Relaxed surfaces of Sr2GePt (Amm2)

Miller indices refer to the conventional cell with roughly a = 4.3 Å, b = 4.7 Å, c = 11.1 Å. A slab's termination, or an adsorbate's site, needn't be the most stable one. Unless it was free, the lattice is the bulk crystal's, which may come from another functional.

A (001) slab (3 Ge, 3 Pt and 6 Sr atoms), relaxed in r2SCAN+rVV10 with the first 4 atoms held:
12
Lattice="4.5148 0 0 0 4.747 0 0 0 28.9453" pbc="T T F"
Sr 0 2.373 12.943
Pt 2.257 0 13.924
Ge 0 0 14.955
Sr 2.257 2.373 16.002
Sr 0 0 7.633
Pt 2.257 2.373 8.708
Ge 0 2.373 9.69
Sr 2.257 0 10.741
Sr 0 0 18.187
Pt 2.257 2.373 19.208
Ge 0 2.373 20.241
Sr 2.257 0 21.216
